Relaxed structures from a DFT study of the reaction As2(g) → As2* (adsorption of a growth species) on clean InP(001)-2×4 with mixed dimers

They can include metastable forms and reference structures, such as a clean host or a free molecule. Learned potentials proposed many of the starting structures, and made any amorphous part.

A slab (H24In50P50), relaxed in r2SCAN+rVV10 with the first 56 atoms held:
124
Lattice="16.6476 0 0 0 16.6476 0 0 0 22.5" pbc="T T F"
H 0.994 0 6
H 3.168 0 6
H 7.33 0 6
H 9.317 0 6
H 11.492 0 6
H 15.654 0 6
H 3.168 4.162 6
H 5.155 4.162 6
H 7.33 4.162 6
H 11.492 4.162 6
H 13.479 4.162 6
H 15.654 4.162 6
H 0.994 8.324 6
H 3.168 8.324 6
H 7.33 8.324 6
H 9.317 8.324 6
H 11.492 8.324 6
H 15.654 8.324 6
H 3.168 12.486 6
H 5.155 12.486 6
H 7.33 12.486 6
H 11.492 12.486 6
H 13.479 12.486 6
H 15.654 12.486 6
P 2.081 0 6.929
P 6.243 0 6.929
P 10.405 0 6.929
P 14.567 0 6.929
P 2.081 4.162 6.929
P 6.243 4.162 6.929
P 10.405 4.162 6.929
P 14.567 4.162 6.929
P 2.081 8.324 6.929
P 6.243 8.324 6.929
P 10.405 8.324 6.929
P 14.567 8.324 6.929
P 2.081 12.486 6.929
P 6.243 12.486 6.929
P 10.405 12.486 6.929
P 14.567 12.486 6.929
In 2.081 2.081 8.4
In 6.243 2.081 8.4
In 10.405 2.081 8.4
In 14.567 2.081 8.4
In 2.081 6.243 8.4
In 6.243 6.243 8.4
In 10.405 6.243 8.4
In 14.567 6.243 8.4
In 2.081 10.405 8.4
In 6.243 10.405 8.4
In 10.405 10.405 8.4
In 14.567 10.405 8.4
In 2.081 14.567 8.4
In 6.243 14.567 8.4
In 10.405 14.567 8.4
In 14.567 14.567 8.4
P 4.172 2.068 9.847
P 12.515 2.065 9.846
P 8.342 6.197 9.832
P 4.172 10.392 9.847
P 12.515 10.389 9.846
P 8.342 14.521 9.832
P 0.023 2.113 9.926
P 8.343 2.147 9.869
P 0.023 6.206 9.945
P 4.173 6.248 9.86
P 12.515 6.254 9.861
P 0.023 10.437 9.925
P 8.343 10.471 9.869
P 0.023 14.529 9.945
P 4.173 14.572 9.86
P 12.515 14.578 9.861
In 8.377 8.314 11.238
In 8.377 16.639 11.238
In 4.222 0.006 11.303
In 12.64 0.009 11.309
In 4.211 4.146 11.329
In 12.507 4.148 11.32
In 4.221 8.33 11.303
In 12.64 8.332 11.309
In 4.21 12.47 11.329
In 12.506 12.471 11.319
In 0.05 0.008 11.418
In 8.41 4.202 11.398
In 0.051 8.332 11.418
In 8.409 12.526 11.397
In 0.091 4.147 11.5
In 0.092 12.47 11.5
P 6.316 8.252 12.709
P 10.489 8.258 12.657
P 6.316 16.575 12.709
P 10.489 16.582 12.658
P 6.313 4.208 12.837
P 6.313 12.531 12.836
P 2.179 0.058 12.931
P 14.559 4.097 12.942
P 10.458 4.211 12.878
P 2.18 8.382 12.931
P 14.559 12.42 12.942
P 10.457 12.535 12.878
P 14.627 0.052 12.99
P 2.207 4.101 13.004
P 14.627 8.376 12.989
P 2.206 12.424 13.005
In 13.565 6.245 13.938
In 3.22 6.267 13.938
In 3.219 14.591 13.938
In 13.565 14.568 13.937
In 3.443 2.046 14.136
In 13.341 2.061 14.133
In 3.444 10.369 14.138
In 13.342 10.384 14.132
In 6.475 2.02 14.17
In 10.311 1.998 14.164
In 6.475 10.344 14.17
In 10.312 10.322 14.164
In 6.035 6.269 14.446
In 10.747 6.304 14.434
In 6.035 14.592 14.446
In 10.748 14.628 14.434
In 8.387 7.447 15.484
In 8.386 15.769 15.483
P 8.393 1.662 15.827
P 8.394 9.987 15.827

A slab (As2H24In50P50), relaxed in r2SCAN+rVV10 with the first 56 atoms held:
126
Lattice="16.6476 0 0 0 16.6476 0 0 0 22.5" pbc="T T F"
H 0.994 0 6
H 3.168 0 6
H 7.33 0 6
H 9.317 0 6
H 11.492 0 6
H 15.654 0 6
H 3.168 4.162 6
H 5.155 4.162 6
H 7.33 4.162 6
H 11.492 4.162 6
H 13.479 4.162 6
H 15.654 4.162 6
H 0.994 8.324 6
H 3.168 8.324 6
H 7.33 8.324 6
H 9.317 8.324 6
H 11.492 8.324 6
H 15.654 8.324 6
H 3.168 12.486 6
H 5.155 12.486 6
H 7.33 12.486 6
H 11.492 12.486 6
H 13.479 12.486 6
H 15.654 12.486 6
P 2.081 0 6.929
P 6.243 0 6.929
P 10.405 0 6.929
P 14.567 0 6.929
P 2.081 4.162 6.929
P 6.243 4.162 6.929
P 10.405 4.162 6.929
P 14.567 4.162 6.929
P 2.081 8.324 6.929
P 6.243 8.324 6.929
P 10.405 8.324 6.929
P 14.567 8.324 6.929
P 2.081 12.486 6.929
P 6.243 12.486 6.929
P 10.405 12.486 6.929
P 14.567 12.486 6.929
In 2.081 2.081 8.4
In 6.243 2.081 8.4
In 10.405 2.081 8.4
In 14.567 2.081 8.4
In 2.081 6.243 8.4
In 6.243 6.243 8.4
In 10.405 6.243 8.4
In 14.567 6.243 8.4
In 2.081 10.405 8.4
In 6.243 10.405 8.4
In 10.405 10.405 8.4
In 14.567 10.405 8.4
In 2.081 14.567 8.4
In 6.243 14.567 8.4
In 10.405 14.567 8.4
In 14.567 14.567 8.4
P 4.172 2.065 9.847
P 8.34 6.199 9.838
P 12.512 10.401 9.841
P 0.014 2.103 9.923
P 12.514 2.089 9.865
P 8.346 2.161 9.888
P 0.03 6.166 9.909
P 4.172 6.241 9.859
P 12.509 6.257 9.856
P 4.175 10.383 9.85
P 0.03 10.479 9.888
P 8.341 10.475 9.872
P 0.021 14.544 9.939
P 8.35 14.498 9.855
P 4.171 14.575 9.857
P 12.515 14.567 9.881
In 8.349 8.32 11.246
In 8.378 16.636 11.238
In 4.224 0.005 11.305
In 12.637 0.017 11.311
In 4.218 4.14 11.331
In 0.169 8.333 11.257
In 4.257 8.317 11.308
In 12.571 8.336 11.295
In 4.225 12.471 11.318
In 0.042 0.009 11.431
In 8.414 4.224 11.434
In 12.496 4.187 11.352
In 8.455 12.498 11.448
In 12.467 12.452 11.354
In 0.076 4.129 11.493
In 0.127 12.492 11.479
P 10.45 8.309 12.647
P 14.731 8.344 12.707
P 6.316 16.572 12.715
P 10.489 16.578 12.674
P 6.312 8.219 12.757
P 6.312 12.534 12.83
P 2.176 0.056 12.927
P 6.297 4.23 12.866
P 10.472 4.244 12.944
P 2.167 8.392 12.878
P 14.584 12.495 12.915
P 14.618 0.064 12.998
P 2.178 4.064 12.975
P 14.55 4.118 12.962
P 2.209 12.433 12.99
P 10.484 12.421 12.989
In 3.104 6.251 13.892
In 3.21 14.594 13.936
In 13.534 14.611 14.017
In 3.432 2.039 14.145
In 14.037 6.343 14.054
In 13.956 10.319 14.056
In 3.404 10.368 14.118
In 6.47 2.027 14.16
In 10.282 1.997 14.179
In 13.338 2.066 14.186
In 6.4 10.352 14.176
In 10.458 6.406 14.402
In 10.287 10.203 14.368
In 6.019 14.581 14.447
In 10.689 14.589 14.435
In 5.852 6.238 14.544
In 8.124 7.497 15.507
In 8.353 15.767 15.495
P 8.37 1.659 15.839
P 8.209 10.018 15.896
As 12.54 7.089 16.002
As 12.421 9.572 15.977

A slab (As2H24In50P50), relaxed in r2SCAN+rVV10 with the first 56 atoms held:
126
Lattice="16.6476 0 0 0 16.6476 0 0 0 22.5" pbc="T T F"
H 0.994 0 6
H 3.168 0 6
H 7.33 0 6
H 9.317 0 6
H 11.492 0 6
H 15.654 0 6
H 3.168 4.162 6
H 5.155 4.162 6
H 7.33 4.162 6
H 11.492 4.162 6
H 13.479 4.162 6
H 15.654 4.162 6
H 0.994 8.324 6
H 3.168 8.324 6
H 7.33 8.324 6
H 9.317 8.324 6
H 11.492 8.324 6
H 15.654 8.324 6
H 3.168 12.486 6
H 5.155 12.486 6
H 7.33 12.486 6
H 11.492 12.486 6
H 13.479 12.486 6
H 15.654 12.486 6
P 2.081 0 6.929
P 6.243 0 6.929
P 10.405 0 6.929
P 14.567 0 6.929
P 2.081 4.162 6.929
P 6.243 4.162 6.929
P 10.405 4.162 6.929
P 14.567 4.162 6.929
P 2.081 8.324 6.929
P 6.243 8.324 6.929
P 10.405 8.324 6.929
P 14.567 8.324 6.929
P 2.081 12.486 6.929
P 6.243 12.486 6.929
P 10.405 12.486 6.929
P 14.567 12.486 6.929
In 2.081 2.081 8.4
In 6.243 2.081 8.4
In 10.405 2.081 8.4
In 14.567 2.081 8.4
In 2.081 6.243 8.4
In 6.243 6.243 8.4
In 10.405 6.243 8.4
In 14.567 6.243 8.4
In 2.081 10.405 8.4
In 6.243 10.405 8.4
In 10.405 10.405 8.4
In 14.567 10.405 8.4
In 2.081 14.567 8.4
In 6.243 14.567 8.4
In 10.405 14.567 8.4
In 14.567 14.567 8.4
P 4.173 2.073 9.847
P 12.509 2.054 9.842
P 8.34 6.215 9.834
P 0.032 2.073 9.889
P 8.338 2.133 9.867
P 0.034 6.244 9.908
P 4.173 6.243 9.86
P 12.51 6.273 9.853
P 0.015 10.439 9.93
P 4.174 10.39 9.851
P 12.516 10.376 9.863
P 8.352 10.454 9.893
P 0.021 14.513 9.94
P 4.171 14.57 9.857
P 8.353 14.554 9.859
P 12.511 14.588 9.881
In 4.239 0.006 11.295
In 8.429 0.018 11.31
In 12.595 0.024 11.346
In 0.228 4.148 11.341
In 4.23 4.146 11.337
In 12.43 4.159 11.278
In 4.248 8.324 11.303
In 8.412 8.299 11.297
In 12.643 8.315 11.347
In 4.208 12.471 11.327
In 12.501 12.467 11.331
In 8.351 4.198 11.367
In 0.039 8.34 11.428
In 8.417 12.533 11.396
In 0.083 16.633 11.4
In 0.072 12.467 11.514
P 14.661 4.138 12.617
P 6.323 8.231 12.745
P 6.317 16.581 12.718
P 10.52 0.056 12.797
P 10.389 4.179 12.814
P 10.54 8.215 12.75
P 6.31 12.545 12.829
P 2.185 0.05 12.915
P 6.293 4.234 12.868
P 2.173 8.401 12.903
P 10.454 12.539 12.909
P 2.192 4.084 12.975
P 14.619 8.352 13.03
P 2.196 12.426 12.998
P 14.544 12.411 12.96
P 14.646 16.623 12.963
In 3.133 6.267 13.904
In 3.209 14.585 13.935
In 13.981 2.172 14.027
In 14.024 6.107 14.041
In 13.519 14.527 14.027
In 3.421 2.039 14.134
In 3.423 10.378 14.132
In 6.437 2.031 14.176
In 10.247 10.316 14.187
In 6.441 10.359 14.16
In 13.32 10.384 14.207
In 10.323 2.142 14.364
In 10.48 6.158 14.441
In 5.891 6.262 14.534
In 6.02 14.595 14.452
In 10.676 14.658 14.471
In 8.221 7.458 15.479
In 8.321 15.825 15.525
P 8.327 9.997 15.847
P 8.274 1.699 15.881
As 12.444 2.857 15.967
As 12.544 5.339 16.009

A slab (As2H24In50P50), relaxed in r2SCAN+rVV10 with the first 56 atoms held:
126
Lattice="16.6476 0 0 0 16.6476 0 0 0 22.5" pbc="T T F"
H 0.994 0 6
H 3.168 0 6
H 7.33 0 6
H 9.317 0 6
H 11.492 0 6
H 15.654 0 6
H 3.168 4.162 6
H 5.155 4.162 6
H 7.33 4.162 6
H 11.492 4.162 6
H 13.479 4.162 6
H 15.654 4.162 6
H 0.994 8.324 6
H 3.168 8.324 6
H 7.33 8.324 6
H 9.317 8.324 6
H 11.492 8.324 6
H 15.654 8.324 6
H 3.168 12.486 6
H 5.155 12.486 6
H 7.33 12.486 6
H 11.492 12.486 6
H 13.479 12.486 6
H 15.654 12.486 6
P 2.081 0 6.929
P 6.243 0 6.929
P 10.405 0 6.929
P 14.567 0 6.929
P 2.081 4.162 6.929
P 6.243 4.162 6.929
P 10.405 4.162 6.929
P 14.567 4.162 6.929
P 2.081 8.324 6.929
P 6.243 8.324 6.929
P 10.405 8.324 6.929
P 14.567 8.324 6.929
P 2.081 12.486 6.929
P 6.243 12.486 6.929
P 10.405 12.486 6.929
P 14.567 12.486 6.929
In 2.081 2.081 8.4
In 6.243 2.081 8.4
In 10.405 2.081 8.4
In 14.567 2.081 8.4
In 2.081 6.243 8.4
In 6.243 6.243 8.4
In 10.405 6.243 8.4
In 14.567 6.243 8.4
In 2.081 10.405 8.4
In 6.243 10.405 8.4
In 10.405 10.405 8.4
In 14.567 10.405 8.4
In 2.081 14.567 8.4
In 6.243 14.567 8.4
In 10.405 14.567 8.4
In 14.567 14.567 8.4
P 4.187 6.203 9.817
P 4.189 10.394 9.823
P 0.016 2.066 9.896
P 4.174 2.079 9.855
P 12.523 2.133 9.898
P 8.342 2.151 9.885
P 0.017 6.131 9.896
P 8.344 6.215 9.856
P 12.503 6.298 9.878
P 12.505 10.371 9.858
P 0.014 10.511 9.875
P 8.344 10.463 9.888
P 8.344 14.513 9.853
P 12.522 14.521 9.92
P 0.023 14.581 9.911
P 4.168 14.567 9.854
In 0.084 8.33 11.198
In 4.315 8.288 11.212
In 4.222 0.002 11.288
In 12.647 0.018 11.295
In 8.31 8.321 11.288
In 4.197 12.455 11.324
In 8.369 16.638 11.258
In 0.057 0.008 11.441
In 4.199 4.165 11.353
In 8.373 4.208 11.416
In 12.576 4.266 11.404
In 12.51 8.351 11.369
In 12.514 12.366 11.422
In 8.375 12.518 11.434
In 0.14 12.565 11.443
In 0.118 4.055 11.464
P 2.221 8.354 12.558
P 6.305 16.59 12.72
P 10.502 16.567 12.671
P 6.265 8.261 12.795
P 10.419 8.29 12.81
P 14.64 8.347 12.757
P 6.252 12.49 12.848
P 2.184 0.047 12.926
P 10.465 4.223 12.918
P 6.275 4.26 12.898
P 14.624 0.063 12.989
P 2.18 4.094 12.961
P 14.648 4.136 12.995
P 2.185 12.425 12.965
P 10.438 12.465 12.976
P 14.664 12.461 12.953
In 3.176 14.567 13.947
In 13.574 14.6 14.014
In 3.381 2.068 14.125
In 15.422 6.334 14.05
In 9.573 10.331 14.073
In 15.515 10.311 14.078
In 6.391 2.041 14.186
In 10.224 1.983 14.15
In 13.368 2.066 14.206
In 2.488 6.378 14.152
In 9.715 6.263 14.315
In 2.766 10.2 14.283
In 5.757 10.363 14.265
In 5.348 6.261 14.38
In 5.992 14.565 14.403
In 10.696 14.62 14.475
In 8.299 15.769 15.487
In 7.467 7.609 15.599
P 8.335 1.661 15.831
As 0.502 7.065 15.876
As 0.588 9.554 15.887
P 7.853 10.12 15.873

A slab (As2H24In50P50), relaxed in r2SCAN+rVV10 with the first 56 atoms held:
126
Lattice="16.6476 0 0 0 16.6476 0 0 0 22.5" pbc="T T F"
H 0.994 0 6
H 3.168 0 6
H 7.33 0 6
H 9.317 0 6
H 11.492 0 6
H 15.654 0 6
H 3.168 4.162 6
H 5.155 4.162 6
H 7.33 4.162 6
H 11.492 4.162 6
H 13.479 4.162 6
H 15.654 4.162 6
H 0.994 8.324 6
H 3.168 8.324 6
H 7.33 8.324 6
H 9.317 8.324 6
H 11.492 8.324 6
H 15.654 8.324 6
H 3.168 12.486 6
H 5.155 12.486 6
H 7.33 12.486 6
H 11.492 12.486 6
H 13.479 12.486 6
H 15.654 12.486 6
P 2.081 0 6.929
P 6.243 0 6.929
P 10.405 0 6.929
P 14.567 0 6.929
P 2.081 4.162 6.929
P 6.243 4.162 6.929
P 10.405 4.162 6.929
P 14.567 4.162 6.929
P 2.081 8.324 6.929
P 6.243 8.324 6.929
P 10.405 8.324 6.929
P 14.567 8.324 6.929
P 2.081 12.486 6.929
P 6.243 12.486 6.929
P 10.405 12.486 6.929
P 14.567 12.486 6.929
In 2.081 2.081 8.4
In 6.243 2.081 8.4
In 10.405 2.081 8.4
In 14.567 2.081 8.4
In 2.081 6.243 8.4
In 6.243 6.243 8.4
In 10.405 6.243 8.4
In 14.567 6.243 8.4
In 2.081 10.405 8.4
In 6.243 10.405 8.4
In 10.405 10.405 8.4
In 14.567 10.405 8.4
In 2.081 14.567 8.4
In 6.243 14.567 8.4
In 10.405 14.567 8.4
In 14.567 14.567 8.4
P 4.17 2.064 9.839
P 12.516 2.063 9.839
P 8.343 6.216 9.837
P 8.342 14.527 9.826
P 0.022 2.108 9.918
P 8.343 2.127 9.855
P 0.023 6.21 9.946
P 4.178 6.266 9.871
P 12.51 6.271 9.87
P 0.022 10.442 9.922
P 4.178 10.371 9.861
P 12.509 10.369 9.861
P 8.344 10.453 9.878
P 0.023 14.534 9.943
P 4.169 14.582 9.851
P 12.518 14.59 9.851
In 4.223 0.01 11.305
In 12.643 0.014 11.311
In 4.191 4.145 11.307
In 12.526 4.148 11.3
In 8.411 4.186 11.35
In 8.378 8.313 11.282
In 4.195 12.477 11.302
In 12.522 12.481 11.292
In 8.378 16.634 11.251
In 0.049 0.01 11.421
In 0.05 8.342 11.42
In 4.264 8.325 11.358
In 12.601 8.327 11.363
In 8.41 12.525 11.377
In 0.089 4.139 11.487
In 0.09 12.475 11.492
P 6.314 16.585 12.716
P 10.493 16.592 12.663
P 6.314 4.17 12.773
P 10.455 4.174 12.82
P 6.361 8.263 12.816
P 10.447 8.269 12.766
P 6.297 12.569 12.784
P 10.473 12.572 12.828
P 2.181 0.062 12.931
P 14.569 4.095 12.924
P 2.177 8.376 12.937
P 14.562 12.438 12.932
P 14.625 0.058 12.992
P 2.195 4.098 12.986
P 14.63 8.372 12.997
P 2.202 12.439 12.994
In 3.21 6.251 13.948
In 3.22 14.599 13.938
In 13.558 14.578 13.941
In 13.574 6.23 13.952
In 3.443 2.061 14.123
In 13.34 2.077 14.124
In 3.413 10.383 14.111
In 13.374 10.402 14.11
In 6.472 2.03 14.182
In 10.306 2.006 14.177
In 6.415 10.432 14.176
In 10.371 10.409 14.176
In 6.042 6.193 14.371
In 10.738 6.227 14.369
In 6.034 14.592 14.442
In 10.739 14.631 14.429
In 8.38 15.773 15.475
P 8.39 1.665 15.838
P 8.394 10.64 15.818
In 8.377 8.262 16.388
As 7.104 6.044 16.737
As 9.687 6.066 16.738

A slab (As2H24In50P50), relaxed in r2SCAN+rVV10 with the first 56 atoms held:
126
Lattice="16.6476 0 0 0 16.6476 0 0 0 22.5" pbc="T T F"
H 0.994 0 6
H 3.168 0 6
H 7.33 0 6
H 9.317 0 6
H 11.492 0 6
H 15.654 0 6
H 3.168 4.162 6
H 5.155 4.162 6
H 7.33 4.162 6
H 11.492 4.162 6
H 13.479 4.162 6
H 15.654 4.162 6
H 0.994 8.324 6
H 3.168 8.324 6
H 7.33 8.324 6
H 9.317 8.324 6
H 11.492 8.324 6
H 15.654 8.324 6
H 3.168 12.486 6
H 5.155 12.486 6
H 7.33 12.486 6
H 11.492 12.486 6
H 13.479 12.486 6
H 15.654 12.486 6
P 2.081 0 6.929
P 6.243 0 6.929
P 10.405 0 6.929
P 14.567 0 6.929
P 2.081 4.162 6.929
P 6.243 4.162 6.929
P 10.405 4.162 6.929
P 14.567 4.162 6.929
P 2.081 8.324 6.929
P 6.243 8.324 6.929
P 10.405 8.324 6.929
P 14.567 8.324 6.929
P 2.081 12.486 6.929
P 6.243 12.486 6.929
P 10.405 12.486 6.929
P 14.567 12.486 6.929
In 2.081 2.081 8.4
In 6.243 2.081 8.4
In 10.405 2.081 8.4
In 14.567 2.081 8.4
In 2.081 6.243 8.4
In 6.243 6.243 8.4
In 10.405 6.243 8.4
In 14.567 6.243 8.4
In 2.081 10.405 8.4
In 6.243 10.405 8.4
In 10.405 10.405 8.4
In 14.567 10.405 8.4
In 2.081 14.567 8.4
In 6.243 14.567 8.4
In 10.405 14.567 8.4
In 14.567 14.567 8.4
P 4.171 2.046 9.84
P 8.343 6.214 9.846
P 0.021 2.096 9.91
P 8.347 2.149 9.877
P 12.509 2.093 9.859
P 0.023 6.181 9.919
P 4.173 6.247 9.863
P 12.512 6.258 9.865
P 4.174 10.39 9.85
P 12.515 10.396 9.856
P 0.025 10.454 9.901
P 8.342 10.464 9.874
P 8.344 14.493 9.854
P 0.026 14.553 9.925
P 4.175 14.559 9.863
P 12.515 14.598 9.861
In 8.379 16.629 11.238
In 12.639 0.03 11.312
In 4.187 4.126 11.304
In 0.059 8.326 11.332
In 4.254 8.33 11.31
In 8.356 8.326 11.273
In 12.629 8.331 11.318
In 4.242 12.464 11.342
In 12.495 12.494 11.318
In 4.225 16.638 11.306
In 0.051 0.01 11.425
In 8.423 4.212 11.402
In 12.479 4.172 11.355
In 8.411 12.489 11.441
In 0.066 4.121 11.473
In 0.114 12.499 11.451
P 10.476 8.333 12.678
P 6.318 16.549 12.714
P 10.489 16.611 12.667
P 6.297 4.151 12.797
P 6.317 8.266 12.763
P 2.182 0.044 12.931
P 14.566 4.085 12.926
P 14.697 8.336 12.914
P 2.139 8.361 12.859
P 6.316 12.467 12.891
P 10.472 12.525 12.914
P 14.608 12.494 12.885
P 14.627 0.067 12.99
P 2.169 4.057 12.965
P 10.431 4.278 12.954
P 2.19 12.457 12.973
In 3.121 6.239 13.865
In 13.619 6.239 13.935
In 13.57 10.397 13.981
In 3.23 14.591 13.961
In 13.568 14.592 13.954
In 3.433 2.038 14.128
In 13.342 2.071 14.139
In 3.299 10.362 14.054
In 6.463 1.992 14.175
In 10.298 2.025 14.185
In 5.9 6.193 14.325
In 6.206 10.313 14.329
In 10.705 10.338 14.251
In 10.812 6.458 14.405
In 10.745 14.64 14.433
In 6.053 14.558 14.452
In 8.383 15.772 15.493
P 8.377 1.664 15.842
In 7.56 7.412 16.147
As 9.684 9.798 16.616
P 7.306 9.919 16.582
As 10.082 7.332 16.803
